Relaxed structures from a DFT study of one NH3 molecule in hydrogenated amorphous silicon carbonitride (SiCN:H) with 39% H (modelled as Si36N22C28H54)

They can include metastable forms, forms that only their symmetry keeps from distorting, and reference structures, such as a clean host or a free molecule. Many lattices were held, and may come from another functional. Learned potentials proposed many of the starting structures, and made any amorphous part.

A cell of the film with one added NH3 (28 C, 57 H, 23 N and 36 Si atoms), relaxed in r2SCAN+rVV10:
144
Lattice="11.2505 -0.0813 -0.3651 -0.0861 11.3931 0.3412 -0.3669 0.3356 11.7494" pbc="T T T"
Si 6.943 0.397 -0.043
H 9.149 2.804 0.079
C 9.466 3.856 0.072
Si 10.951 8.016 0.116
H 3.476 0.763 0.205
H 10.692 1.013 0.189
H 0.151 5.863 0.283
Si 4 6.295 0.337
Si 2.52 8.648 0.348
H 5.842 1.311 0.378
Si 5.415 8.979 0.368
H 9.311 9.615 0.449
N 9.463 8.635 0.678
Si 8.145 7.512 0.923
N 0.989 9.243 0.861
N 2.609 7.072 1.03
H 9.571 4.184 1.107
N -0.026 6.456 1.094
N 3.903 9.4 1.164
H 6.028 5.156 1.272
C 6.598 8.334 1.643
C 5.169 5.679 1.709
H 8.78 11.169 1.664
C 7.71 11.304 1.857
H 9.649 6.207 2.032
Si 1.339 6.669 2.135
H 7.714 0.764 2.204
H 4.592 4.93 2.27
N 8.719 6.561 2.272
Si 0.917 9.522 2.554
Si 5.734 7.078 2.844
H 9.306 9.345 2.786
Si 7.082 9.786 2.769
H -0.074 10.593 2.776
Si 3.932 9.292 2.938
H 10.99 4.575 2.999
N 0.532 7.934 3.11
H 2.033 1.09 3.248
N 2.126 5.657 3.26
H 4.169 2.966 3.372
N 2.391 9.903 3.386
H 5.264 11.333 3.418
H 9.675 1.029 3.544
H 9.376 4.177 3.572
N 4.207 7.646 3.587
C 8.624 9.21 3.646
C 5.417 10.256 3.583
H 1.768 4.789 3.655
Si 8.582 7.343 3.846
C 10.439 4.174 3.851
H 10.736 3.132 3.986
N 6.902 6.964 4.15
C 1.87 0.891 4.313
H 5.301 2.027 4.375
C 4.442 2.712 4.404
Si 3.059 6.591 4.425
C 9.355 0.625 4.511
H 0.865 1.261 4.549
H 6.071 4.885 4.585
H 8.3 0.891 4.657
H 5.445 10.104 4.671
Si 0.317 7.97 4.823
Si 9.524 10.164 4.941
Si 1.797 10.484 4.924
H 6.52 6.928 5.09
C 10.018 6.962 5.111
H 9.926 1.135 5.298
Si 2.992 1.966 5.285
Si 4.979 4.252 5.336
C 0.087 9.805 5.318
Si 10.518 5.18 5.422
N 1.907 7.476 5.391
N 1.912 3.273 5.531
N 3.651 5.397 5.558
H 0.991 2.927 5.791
H 8.279 4.516 6.12
Si 2.317 4.626 6.48
C 9.277 4.46 6.578
H 7.911 9.263 6.563
C 8.993 9.479 6.609
C 2.433 9.992 6.606
N 0.754 5.266 6.708
H 5.029 10.71 6.721
H 6.411 2.941 6.772
H 9.501 3.397 6.764
Si 9.893 7.828 6.839
N 3.545 1.356 6.851
C 5.589 3.641 7.005
Si 2.121 8.092 6.985
H 6.782 6.025 7.068
Si 0.629 9.993 7.138
Si 3.728 11.002 7.397
H 0.679 5.963 7.455
H 8.928 0.57 7.576
H 4.261 7.46 7.631
Si 4.217 2.682 7.844
C 0.429 8.229 7.8
H 6.373 8.384 7.956
C 3.026 4.144 8.133
Si 6.355 4.992 8.068
N 9.026 7.019 8.149
Si 9.309 10.554 8.1
Si 9.25 5.276 8.247
C 3.32 7.428 8.201
H 6.4 11.172 8.448
H 2.143 3.799 8.699
C -0.065 10.679 8.737
N 6.027 8.587 8.895
H 6.03 1.762 9.031
H 10.539 4.982 8.951
N 3.806 10.455 9.043
H 7.991 3.423 9.108
C 7.822 4.511 9.124
Si 3.599 5.694 9.066
H 0.272 11.636 9.149
N 5.336 5.818 9.198
C 4.973 1.856 9.308
Si 0.456 8.961 9.518
C 8.424 9.78 9.539
Si 6.616 10.138 9.491
Si 3.513 8.752 9.552
Si 8.861 7.935 9.666
Si 5.93 7.253 10.019
H 4.943 2.554 10.157
N 10.533 8.136 10.177
H 10.21 1.231 10.318
Si 4.232 11.615 10.275
H 2.434 1.669 10.416
N 1.978 8.937 10.367
H 8.924 10.273 10.379
H 7.481 1.519 10.825
C 2.99 5.401 10.823
C 2.837 0.79 10.941
Si 7.735 5.086 10.9
H 1.892 5.391 10.871
C 7.639 6.999 10.89
H 3.321 4.37 11.021
C 4.519 7.943 10.996
C 5.714 10.724 11.073
N 10.232 0.679 11.175
H 10.074 4.24 11.328
H 1.946 11.453 11.352
H 6.487 4.578 11.53
H -0.243 11.604 11.87

A cell of the film with one added NH3 (28 C, 57 H, 23 N and 36 Si atoms), relaxed in r2SCAN+rVV10:
144
Lattice="11.2505 -0.0813 -0.3651 -0.0861 11.3931 0.3412 -0.3669 0.3356 11.7494" pbc="T T T"
Si 7.023 0.374 -0.086
H 9.212 2.796 0.039
C 9.478 3.862 0.054
Si 10.95 8.022 0.122
H 3.528 0.82 0.204
H 6.005 1.392 0.29
H 0.154 5.868 0.296
Si 3.996 6.306 0.337
Si 2.51 8.664 0.35
Si 5.412 8.98 0.369
H 9.242 9.581 0.45
H 1.785 2.64 0.518
N 9.453 8.619 0.688
Si 8.136 7.49 0.928
N 0.977 9.254 0.863
N 2.605 7.084 1.03
H 9.57 4.178 1.095
N -0.029 6.463 1.104
N 3.901 9.408 1.161
H 6.024 5.168 1.272
N 1.64 2.869 1.5
H 0.652 3.098 1.608
C 6.596 8.33 1.643
H 2.163 3.724 1.693
C 5.163 5.687 1.711
H 8.831 11.146 1.707
C 7.751 11.288 1.841
H 9.645 6.201 2.04
Si 1.337 6.688 2.141
H 7.739 0.759 2.172
H 4.592 4.932 2.271
N 8.713 6.549 2.281
Si 0.912 9.545 2.554
Si 5.727 7.085 2.849
H 9.312 9.33 2.795
Si 7.09 9.782 2.762
H -0.086 10.607 2.782
Si 3.928 9.309 2.937
H 10.979 4.616 2.998
N 0.531 7.951 3.113
H 1.882 1.175 3.311
N 2.13 5.667 3.258
H 4.133 2.946 3.371
N 2.39 9.925 3.387
H 5.27 11.348 3.378
H 9.683 1.028 3.553
H 9.385 4.163 3.58
N 4.203 7.662 3.588
C 8.623 9.203 3.65
C 5.424 10.274 3.563
H 1.736 4.83 3.689
C 10.45 4.182 3.849
Si 8.576 7.337 3.854
H 10.781 3.147 3.96
N 6.894 6.967 4.155
C 1.82 0.894 4.37
H 5.281 2.021 4.37
C 4.423 2.705 4.403
Si 3.061 6.604 4.429
C 9.34 0.622 4.51
H 8.28 0.879 4.631
H 6.062 4.874 4.568
H 0.833 1.225 4.715
H 5.454 10.145 4.655
Si 0.313 7.976 4.826
Si 9.52 10.162 4.945
Si 1.791 10.492 4.929
H 6.512 6.92 5.094
C 10.016 6.96 5.114
H 9.887 1.137 5.31
Si 2.974 1.967 5.293
Si 4.97 4.248 5.326
C 0.081 9.803 5.324
Si 10.522 5.181 5.427
N 1.904 7.48 5.393
N 1.91 3.289 5.536
N 3.653 5.407 5.558
H 0.988 2.948 5.799
H 8.283 4.512 6.119
Si 2.32 4.637 6.485
C 9.28 4.457 6.579
H 7.904 9.259 6.564
C 8.985 9.475 6.612
C 2.43 9.992 6.612
N 0.756 5.275 6.716
H 5.022 10.718 6.722
H 6.409 2.944 6.764
H 9.505 3.396 6.768
Si 9.891 7.827 6.842
N 3.538 1.362 6.861
C 5.586 3.644 6.996
Si 2.118 8.097 6.989
H 6.782 6.028 7.064
Si 0.625 9.996 7.143
Si 3.722 11.008 7.402
H 0.679 5.978 7.457
H 8.916 0.566 7.569
H 4.26 7.471 7.638
Si 4.22 2.684 7.843
C 0.426 8.23 7.805
H 6.392 8.373 7.953
C 3.029 4.149 8.137
Si 6.353 4.993 8.061
Si 9.306 10.556 8.096
Si 9.248 5.274 8.248
N 9.024 7.018 8.152
C 3.318 7.433 8.206
H 6.405 11.166 8.443
H 2.144 3.804 8.699
C -0.072 10.681 8.74
N 6.046 8.58 8.89
H 6.044 1.764 9.019
H 10.536 4.983 8.955
N 3.812 10.457 9.049
H 7.989 3.42 9.098
C 7.817 4.507 9.118
Si 3.6 5.699 9.067
N 5.336 5.819 9.195
H 0.253 11.637 9.163
C 4.988 1.859 9.303
Si 0.449 8.968 9.522
C 8.428 9.784 9.546
Si 6.616 10.134 9.487
Si 3.503 8.758 9.556
Si 8.86 7.929 9.671
Si 5.929 7.252 10.016
H 4.964 2.558 10.15
N 10.529 8.137 10.183
Si 4.241 11.621 10.278
H 2.472 1.692 10.408
N 1.971 8.947 10.369
H 8.943 10.265 10.383
H 7.64 1.374 10.756
C 2.995 5.405 10.826
Si 7.73 5.077 10.895
H 1.897 5.377 10.877
C 7.634 6.99 10.893
C 2.865 0.82 10.954
H 3.345 4.379 11.021
C 4.518 7.948 10.992
C 5.721 10.721 11.072
H 10.082 4.297 11.309
H 1.954 11.509 11.409
H 6.486 4.566 11.532

A cell of the film with one added NH3 (28 C, 57 H, 23 N and 36 Si atoms), relaxed in r2SCAN+rVV10:
144
Lattice="11.2505 -0.0813 -0.3651 -0.0861 11.3931 0.3412 -0.3669 0.3356 11.7494" pbc="T T T"
Si 7.012 0.37 -0.07
H 9.281 2.801 -0.003
C 9.538 3.87 0.003
Si 10.946 8.021 0.123
H 3.532 0.786 0.224
H 5.98 1.375 0.315
H 0.146 5.869 0.297
Si 3.981 6.31 0.338
Si 2.504 8.669 0.353
Si 5.408 8.978 0.373
H 9.235 9.577 0.46
N 9.448 8.614 0.692
Si 8.133 7.484 0.93
N 0.97 9.257 0.865
H 9.695 4.185 1.035
N 2.597 7.091 1.034
N -0.033 6.464 1.106
H 6.014 5.188 1.236
N 3.899 9.408 1.167
C 6.592 8.324 1.646
C 5.156 5.69 1.7
H 8.826 11.133 1.705
C 7.748 11.279 1.849
H 7.942 3.039 1.913
H 9.643 6.195 2.038
Si 1.333 6.684 2.143
H 7.745 0.738 2.197
H 4.594 4.922 2.25
H 6.379 2.956 2.341
N 8.707 6.535 2.282
Si 0.907 9.539 2.558
N 7.311 3.15 2.707
Si 5.72 7.08 2.848
H 9.308 9.325 2.797
Si 7.088 9.776 2.766
H -0.085 10.606 2.788
H 7.319 4.152 2.911
Si 3.926 9.301 2.942
H 10.959 4.656 2.987
N 0.525 7.947 3.116
H 1.999 1.106 3.272
N 2.125 5.666 3.261
H 4.105 2.986 3.387
N 2.386 9.915 3.39
H 5.276 11.341 3.395
H 9.72 1.03 3.549
H 9.419 4.073 3.614
N 4.2 7.653 3.595
C 5.422 10.264 3.571
H 1.748 4.807 3.658
C 8.621 9.197 3.653
C 10.484 4.184 3.848
H 10.891 3.176 3.946
Si 8.577 7.333 3.855
N 6.895 6.948 4.149
C 1.851 0.894 4.335
H 5.279 2.053 4.354
C 4.41 2.722 4.41
Si 3.049 6.596 4.436
C 9.362 0.627 4.503
H 8.313 0.929 4.605
H 0.848 1.254 4.588
H 6.029 4.91 4.593
H 5.456 10.128 4.662
Si 0.308 7.977 4.829
Si 9.517 10.169 4.945
Si 1.79 10.487 4.932
H 6.511 6.914 5.089
C 10.014 6.96 5.116
H 9.918 1.129 5.307
Si 2.977 1.967 5.304
Si 4.955 4.257 5.342
C 0.08 9.806 5.326
Si 10.523 5.18 5.425
N 1.898 7.482 5.397
N 1.896 3.268 5.567
N 3.63 5.402 5.573
H 0.983 2.918 5.847
H 8.273 4.522 6.094
Si 2.306 4.629 6.501
C 9.266 4.461 6.564
H 7.901 9.264 6.563
C 8.983 9.479 6.612
C 2.427 9.994 6.616
N 0.747 5.276 6.728
H 5.024 10.705 6.727
H 6.404 2.95 6.759
H 9.48 3.397 6.75
Si 9.886 7.83 6.841
N 3.544 1.354 6.864
C 5.579 3.644 7.003
Si 2.112 8.095 6.993
H 6.765 6.034 7.072
Si 0.621 9.998 7.146
Si 3.725 11.001 7.406
H 0.671 5.979 7.469
H 8.91 0.569 7.573
H 4.255 7.467 7.642
C 0.421 8.233 7.807
Si 4.217 2.682 7.85
H 6.392 8.369 7.96
C 3.023 4.142 8.149
Si 6.344 4.993 8.067
Si 9.302 10.559 8.098
Si 9.24 5.274 8.233
N 9.018 7.02 8.15
C 3.312 7.431 8.21
H 6.399 11.163 8.448
H 2.143 3.795 8.716
C -0.076 10.683 8.743
H 10.531 4.981 8.932
N 6.042 8.577 8.896
H 6.04 1.759 9.024
H 7.986 3.421 9.09
C 7.815 4.508 9.112
Si 3.591 5.695 9.075
N 3.81 10.455 9.054
N 5.328 5.813 9.208
H 0.248 11.639 9.166
C 4.986 1.855 9.31
Si 0.444 8.97 9.524
C 8.424 9.783 9.548
Si 6.612 10.132 9.492
Si 3.499 8.756 9.56
Si 8.856 7.929 9.67
Si 5.924 7.247 10.022
H 4.962 2.556 10.156
N 10.525 8.137 10.184
Si 4.237 11.619 10.284
H 2.473 1.703 10.449
N 1.966 8.949 10.373
H 8.94 10.264 10.386
H 7.616 1.395 10.777
C 2.973 5.412 10.83
Si 7.752 5.077 10.889
H 1.874 5.406 10.871
C 7.633 6.988 10.894
C 2.862 0.815 10.967
H 3.298 4.38 11.035
C 4.512 7.948 10.995
C 5.718 10.719 11.077
H 10.118 4.299 11.211
H 1.948 11.506 11.405
H 6.527 4.55 11.548

A cell of the film with one added NH3 (28 C, 57 H, 23 N and 36 Si atoms), relaxed in r2SCAN+rVV10:
144
Lattice="11.2505 -0.0813 -0.3651 -0.0861 11.3931 0.3412 -0.3669 0.3356 11.7494" pbc="T T T"
Si 7.025 0.375 -0.089
H 9.237 2.786 0.014
C 9.504 3.852 0.032
Si 10.952 8.005 0.13
H 3.53 0.821 0.208
H 6.01 1.396 0.287
H 0.143 5.85 0.317
Si 3.991 6.304 0.34
Si 2.508 8.659 0.351
Si 5.41 8.982 0.371
H 9.251 9.574 0.461
N 9.455 8.609 0.691
Si 8.135 7.485 0.93
N 0.974 9.248 0.861
N 2.604 7.084 1.035
H 9.613 4.155 1.075
N -0.029 6.451 1.123
N 3.897 9.412 1.161
H 6.023 5.167 1.276
C 6.598 8.333 1.642
C 5.162 5.689 1.712
H 8.835 11.145 1.7
C 7.756 11.288 1.836
H 9.636 6.184 2.047
H 7.749 0.759 2.167
Si 1.342 6.679 2.15
H 4.586 4.938 2.272
N 8.706 6.544 2.285
Si 0.914 9.541 2.554
Si 5.728 7.089 2.848
H 9.317 9.336 2.8
Si 7.093 9.785 2.76
H -0.083 10.603 2.784
Si 3.929 9.317 2.937
H 11.027 4.517 2.998
N 0.54 7.951 3.118
H 1.913 1.137 3.287
N 2.137 5.672 3.27
H 4.202 2.945 3.365
N 2.389 9.932 3.39
H 5.278 11.357 3.372
H 9.39 4.168 3.546
H 9.642 1.024 3.551
N 4.208 7.673 3.587
C 5.426 10.283 3.558
H 1.795 4.796 3.665
C 8.625 9.205 3.652
C 10.447 4.153 3.847
Si 8.577 7.341 3.853
H 10.718 3.111 4.028
N 6.894 6.973 4.157
C 1.836 0.906 4.354
H 5.329 2.028 4.394
C 4.463 2.704 4.404
Si 3.069 6.612 4.427
C 9.326 0.622 4.52
H 6.088 4.881 4.581
H 8.265 0.869 4.659
H 0.852 1.257 4.687
H 5.457 10.156 4.65
Si 0.318 7.98 4.829
Si 1.786 10.5 4.935
Si 9.516 10.168 4.952
H 6.505 6.955 5.095
C 10.023 6.965 5.106
H 9.892 1.142 5.304
Si 2.994 1.985 5.277
Si 4.988 4.259 5.329
C 0.081 9.81 5.335
Si 10.512 5.178 5.403
N 1.911 7.484 5.396
N 1.94 3.317 5.483
N 3.676 5.425 5.558
H 1.029 2.953 5.768
H 8.234 4.716 6.048
C 9.206 4.512 6.522
Si 2.331 4.65 6.458
H 9.298 3.423 6.632
H 7.907 9.249 6.569
C 8.987 9.468 6.617
C 2.426 10.002 6.618
N 0.749 5.263 6.702
H 5.018 10.745 6.725
H 6.413 2.95 6.775
Si 9.894 7.82 6.838
N 3.517 1.376 6.863
C 5.586 3.648 7.001
Si 2.123 8.1 6.989
H 6.752 6.049 7.082
Si 0.622 9.991 7.158
H 0.679 5.988 7.423
Si 3.715 11.019 7.407
H 8.916 0.542 7.601
N 0.113 2.271 7.6
H 4.266 7.473 7.638
H 1 1.834 7.849
Si 4.215 2.696 7.843
H 0.203 3.273 7.782
C 0.431 8.211 7.801
H 10.648 1.821 7.858
H 6.39 8.367 7.962
C 3.025 4.163 8.125
Si 6.341 4.998 8.07
Si 9.304 10.528 8.114
Si 9.226 5.268 8.216
N 9.023 7.014 8.151
C 3.323 7.439 8.205
H 6.414 11.159 8.45
H 2.149 3.825 8.702
C -0.08 10.628 8.779
H 10.527 4.942 8.886
N 6.038 8.576 8.897
H 6.034 1.771 9.022
H 7.976 3.417 9.086
C 7.812 4.505 9.113
Si 3.593 5.706 9.068
N 3.804 10.464 9.052
N 5.327 5.813 9.213
C 4.978 1.865 9.305
H 0.254 11.546 9.266
Si 0.445 8.924 9.527
Si 6.615 10.126 9.496
Si 3.505 8.758 9.558
C 8.424 9.762 9.561
Si 8.859 7.909 9.679
Si 5.926 7.246 10.027
H 4.953 2.563 10.152
N 10.529 8.097 10.193
Si 4.237 11.625 10.282
H 2.455 1.693 10.426
N 1.97 8.932 10.37
H 8.944 10.245 10.394
H 7.64 1.371 10.747
C 2.976 5.413 10.823
Si 7.742 5.065 10.895
H 1.878 5.409 10.873
C 7.632 6.978 10.897
C 2.86 0.82 10.961
H 3.301 4.38 11.021
C 4.516 7.949 10.997
C 5.717 10.723 11.073
H 10.104 4.282 11.28
H 1.956 11.502 11.422
H 6.507 4.545 11.54

A cell of the film with one added NH3 (28 C, 57 H, 23 N and 36 Si atoms), relaxed in r2SCAN+rVV10:
144
Lattice="11.2505 -0.0813 -0.3651 -0.0861 11.3931 0.3412 -0.3669 0.3356 11.7494" pbc="T T T"
Si 6.924 0.359 -0.065
H 9.11 2.78 0.062
C 9.373 3.846 0.079
Si 10.851 8.005 0.143
H 3.426 0.815 0.222
H 5.906 1.377 0.312
H 0.056 5.851 0.317
Si 3.897 6.291 0.358
Si 2.41 8.648 0.371
Si 5.313 8.965 0.39
H 1.657 2.706 0.492
H 9.143 9.564 0.469
N 9.354 8.603 0.709
N 11.122 6.365 0.76
Si 8.037 7.475 0.95
N 0.877 9.237 0.884
H 9.461 4.16 1.12
N 2.505 7.068 1.05
N 3.801 9.392 1.182
H 5.924 5.152 1.295
N 1.548 2.901 1.486
H 0.566 3.131 1.635
H 2.081 3.747 1.689
C 5.063 5.672 1.732
C 6.497 8.315 1.664
H 8.732 11.129 1.728
C 7.653 11.272 1.862
H 9.545 6.185 2.062
H 7.643 0.743 2.193
Si 1.237 6.671 2.162
H 4.492 4.917 2.293
N 8.613 6.533 2.303
H 11.059 10.501 2.441
Si 0.811 9.526 2.576
H 9.213 9.315 2.816
Si 6.99 9.767 2.784
Si 5.627 7.07 2.871
H 10.858 4.628 3.013
Si 3.828 9.294 2.958
N 0.432 7.933 3.135
H 1.809 1.151 3.32
N 2.03 5.651 3.281
H 4.037 2.931 3.391
N 2.289 9.907 3.408
H 5.17 11.333 3.397
H 9.583 1.016 3.575
H 9.286 4.125 3.613
N 4.104 7.646 3.609
C 5.324 10.259 3.583
H 1.639 4.812 3.709
C 8.524 9.188 3.671
C 10.354 4.171 3.867
Si 8.477 7.322 3.875
H 10.715 3.145 3.963
N 6.795 6.954 4.177
C 1.729 0.881 4.38
H 5.185 2.007 4.391
C 4.326 2.691 4.423
C 9.241 0.608 4.532
Si 2.962 6.589 4.45
H 5.964 4.86 4.589
H 8.18 0.863 4.654
H 0.738 1.221 4.706
H 5.353 10.132 4.675
Si 0.214 7.96 4.848
Si 1.691 10.479 4.949
Si 9.421 10.147 4.967
H 6.413 6.903 5.116
C 9.917 6.944 5.137
H 9.787 1.122 5.334
Si 2.878 1.952 5.312
Si 4.872 4.234 5.346
C -0.018 9.789 5.346
Si 10.424 5.165 5.449
N 1.805 7.465 5.415
N 1.812 3.272 5.558
N 3.554 5.392 5.579
H 0.892 2.929 5.824
H 8.187 4.488 6.145
Si 2.222 4.621 6.505
C 9.186 4.439 6.603
H 7.805 9.243 6.586
C 8.886 9.459 6.634
C 2.331 9.979 6.633
N 0.658 5.26 6.736
H 4.924 10.7 6.744
H 6.311 2.929 6.784
H 9.415 3.378 6.792
N 3.441 1.346 6.88
Si 9.792 7.812 6.864
C 5.488 3.629 7.016
Si 2.019 8.083 7.01
H 6.686 6.012 7.084
Si 0.526 9.982 7.165
Si 3.624 10.993 7.423
H 0.582 5.963 7.477
H 8.816 0.55 7.591
H 4.161 7.457 7.658
C 0.327 8.216 7.826
Si 4.122 2.669 7.863
H 6.29 8.36 7.973
Si 6.255 4.978 8.081
Si 9.207 10.54 8.118
C 2.931 4.134 8.157
N 8.927 7.001 8.175
C 3.219 7.42 8.226
Si 9.152 5.256 8.272
H 6.307 11.152 8.465
H 2.047 3.789 8.72
C -0.171 10.665 8.762
N 5.946 8.566 8.911
H 5.945 1.747 9.038
H 10.437 4.963 8.984
H 7.888 3.404 9.12
C 7.718 4.491 9.14
Si 3.502 5.684 9.086
N 3.713 10.443 9.07
N 5.238 5.805 9.214
H 0.154 11.621 9.187
C 4.891 1.844 9.324
Si 0.35 8.952 9.543
Si 6.517 10.119 9.508
Si 3.405 8.743 9.578
C 8.329 9.767 9.568
Si 8.762 7.912 9.693
Si 5.831 7.237 10.037
H 4.868 2.544 10.169
N 10.431 8.121 10.204
Si 4.141 11.607 10.299
H 2.367 1.674 10.423
N 1.872 8.931 10.391
H 8.845 10.249 10.405
H 7.542 1.358 10.777
C 2.897 5.39 10.845
Si 7.628 5.061 10.916
H 1.799 5.363 10.896
C 7.535 6.975 10.914
C 2.764 0.807 10.974
H 3.246 4.364 11.04
C 4.42 7.933 11.013
C 5.622 10.706 11.093
H 9.978 4.283 11.337
H 1.856 11.494 11.434
H 6.382 4.552 11.55

A cell of the film with one added NH3 (28 C, 57 H, 23 N and 36 Si atoms), relaxed in r2SCAN+rVV10:
144
Lattice="11.2505 -0.0813 -0.3651 -0.0861 11.3931 0.3412 -0.3669 0.3356 11.7494" pbc="T T T"
Si 7.072 0.346 -0.095
H 9.337 2.783 -0.013
C 9.596 3.851 -0.015
Si 11.004 8.001 0.101
H 3.593 0.769 0.202
H 6.041 1.352 0.286
H 0.207 5.85 0.273
Si 4.039 6.288 0.316
Si 2.562 8.648 0.332
Si 5.466 8.956 0.35
H 9.293 9.558 0.441
N 9.506 8.594 0.669
N 1.028 9.236 0.843
Si 8.19 7.464 0.908
H 9.755 4.175 1.014
N 2.655 7.07 1.012
N 0.026 6.443 1.083
N 3.956 9.387 1.145
H 6.074 5.166 1.218
C 6.65 8.303 1.623
C 5.213 5.668 1.678
H 8.885 11.115 1.685
C 7.806 11.259 1.825
H 8.021 3.073 1.925
H 9.703 6.177 2.017
Si 1.39 6.663 2.122
H 7.796 0.72 2.17
H 6.436 2.894 2.222
H 4.651 4.9 2.23
N 8.767 6.516 2.26
Si 0.965 9.517 2.536
N 7.333 3.061 2.679
Si 7.145 9.757 2.742
Si 5.778 7.059 2.825
H 9.365 9.303 2.775
H -0.027 10.584 2.766
Si 3.985 9.281 2.92
H 7.29 4.027 3.011
H 11.065 4.575 2.981
N 0.583 7.926 3.094
H 2.065 1.082 3.246
N 2.184 5.647 3.24
H 4.163 2.971 3.367
N 2.444 9.893 3.368
H 5.335 11.322 3.372
H 9.777 1.002 3.522
C 5.48 10.245 3.548
H 9.464 4.131 3.562
H 1.816 4.783 3.636
N 4.259 7.633 3.574
C 8.677 9.176 3.631
C 10.526 4.158 3.833
Si 8.634 7.312 3.832
H 10.842 3.122 3.964
N 6.953 6.923 4.127
C 1.91 0.874 4.309
H 5.337 2.036 4.329
C 4.467 2.704 4.388
Si 3.107 6.578 4.414
C 9.421 0.605 4.478
H 8.373 0.91 4.581
H 0.905 1.236 4.554
H 6.088 4.892 4.58
H 5.514 10.11 4.638
Si 0.366 7.956 4.807
Si 9.573 10.147 4.923
Si 1.847 10.467 4.91
H 6.567 6.905 5.066
C 10.071 6.941 5.093
H 9.982 1.106 5.279
Si 3.032 1.948 5.28
Si 5.01 4.236 5.324
C 0.137 9.786 5.304
Si 10.576 5.161 5.405
N 1.955 7.461 5.375
N 1.951 3.252 5.535
N 3.688 5.384 5.553
H 1.033 2.905 5.802
H 8.325 4.507 6.074
C 9.318 4.443 6.543
Si 2.361 4.608 6.477
H 7.958 9.243 6.541
C 9.04 9.458 6.59
C 2.483 9.974 6.593
H 6.459 2.928 6.738
H 9.531 3.378 6.728
N 0.802 5.254 6.706
H 5.079 10.688 6.705
N 3.596 1.336 6.841
Si 9.943 7.81 6.82
C 5.635 3.623 6.983
Si 2.169 8.075 6.971
H 6.821 6.013 7.053
Si 0.677 9.977 7.123
H 0.726 5.955 7.449
Si 3.779 10.982 7.384
H 8.967 0.548 7.55
H 4.311 7.445 7.62
Si 4.271 2.661 7.828
C 0.478 8.212 7.785
H 6.449 8.346 7.938
Si 6.4 4.971 8.048
C 3.077 4.121 8.125
N 9.074 7 8.128
Si 9.358 10.538 8.075
Si 9.295 5.255 8.213
C 3.369 7.41 8.188
H 6.455 11.141 8.424
H 2.197 3.773 8.692
C -0.019 10.662 8.72
H 10.587 4.961 8.909
N 6.098 8.554 8.873
H 6.095 1.738 9.001
N 3.865 10.435 9.031
H 8.044 3.4 9.071
C 7.871 4.487 9.093
Si 3.647 5.674 9.053
H 0.305 11.619 9.143
N 5.384 5.79 9.188
C 5.041 1.834 9.287
Si 3.556 8.735 9.538
Si 0.501 8.95 9.502
C 8.48 9.763 9.525
Si 6.668 10.11 9.468
Si 8.913 7.909 9.648
Si 5.98 7.226 10.001
H 5.018 2.534 10.133
N 10.582 8.116 10.162
Si 4.293 11.597 10.262
H 2.529 1.681 10.427
N 2.023 8.927 10.351
H 8.994 10.243 10.365
H 7.677 1.369 10.75
H 1.929 5.388 10.85
C 3.028 5.39 10.808
C 2.921 0.794 10.946
Si 7.81 5.056 10.869
C 7.69 6.967 10.872
H 3.35 4.358 11.014
C 4.569 7.926 10.974
C 5.775 10.697 11.053
H 10.175 4.277 11.192
H 2.007 11.485 11.389
H 6.586 4.529 11.531
